Relaxed point defects in LaCu3V4O12 (Im-3)

Each is one defect in a periodic cell, named by the atoms that it adds and removes. Nearby atoms may have rearranged, and its site needn't be the most stable one. Unless it was free, the lattice is the bulk crystal's, which may come from another functional.

One O vacancy (Cu12La4O47V16, net moment 10 μB), relaxed in r2SCAN:
79
Lattice="7.3474 7.3474 0 0 -7.3474 7.3474 7.3474 0 -7.3474" pbc="T T T"
O 9.664 3.599 -5.883
O 12.357 3.654 -5.879
V 9.427 1.777 -5.475
V 12.852 5.497 -5.525
O 6.032 0.089 -5.173
O 8.663 0.089 -5.173
O 11.066 1.419 -4.979
O 11.033 5.876 -5.011
O 8.819 2.326 -3.762
Cu 7.347 -3.647 -3.672
Cu 7.347 0.052 -3.679
O 13.255 2.348 -3.665
O 8.814 5.026 -3.691
O 13.229 5.053 -3.704
La 11.038 3.711 -3.648
Cu 11 7.31 -3.63
O 11.01 1.476 -2.315
O 11.028 5.87 -2.304
O 6.002 0.021 -2.222
O 8.693 0.021 -2.222
V 5.532 -1.837 -1.838
V 9.162 -1.837 -1.838
V 5.502 1.829 -1.84
V 9.193 1.829 -1.84
V 12.868 1.847 -1.837
V 9.181 5.509 -1.839
O 9.668 3.674 -1.479
O 12.375 3.673 -1.475
O 7.347 -2.158 -1.411
O 7.347 2.214 -1.393
O 7.347 5.166 -1.361
O 7.347 -5.14 -1.176
O 5.152 -1.364 0.014
O 9.543 -1.364 0.014
O 2.209 -1.35 0.011
O 12.485 -1.35 0.011
Cu 3.689 -0.014 -0.017
La 7.347 -0.007 -0.02
Cu 11.006 -0.014 -0.017
O 5.146 1.344 0.003
O 9.549 1.344 0.003
Cu 7.347 3.689 -0.04
Cu 11.024 3.671 -0.013
La 7.347 7.327 -0.01
Cu 7.347 -3.702 0.052
O 2.197 1.357 0.051
O 12.498 1.357 0.051
O 7.347 -2.276 1.335
O 7.347 2.24 1.305
O 7.347 5.148 1.329
O 2.338 -3.693 1.469
O 5.031 -3.749 1.464
V 1.843 -1.85 1.822
V 5.517 -1.832 1.833
V 9.178 -1.832 1.833
V 5.579 1.858 1.829
V 9.116 1.858 1.829
V 5.268 -5.571 1.872
O 6.011 0.018 2.197
O 8.684 0.018 2.197
O 3.662 -1.471 2.336
O 3.629 -5.928 2.369
O 5.875 -5.021 3.585
Cu 7.347 -3.675 3.602
O 1.466 -2.294 3.644
O 1.44 -4.999 3.682
La 3.657 -3.637 3.699
O 5.881 -2.321 3.656
Cu 3.695 -0.038 3.717
Cu 7.347 0.005 3.674
O 3.685 -5.871 5.032
O 3.667 -1.477 5.043
O 5.992 0.028 5.151
O 8.703 0.028 5.151
V 1.827 -5.501 5.51
V 5.514 -1.839 5.509
O 2.32 -3.674 5.872
O 5.027 -3.673 5.869
Cu 3.671 -3.676 7.334
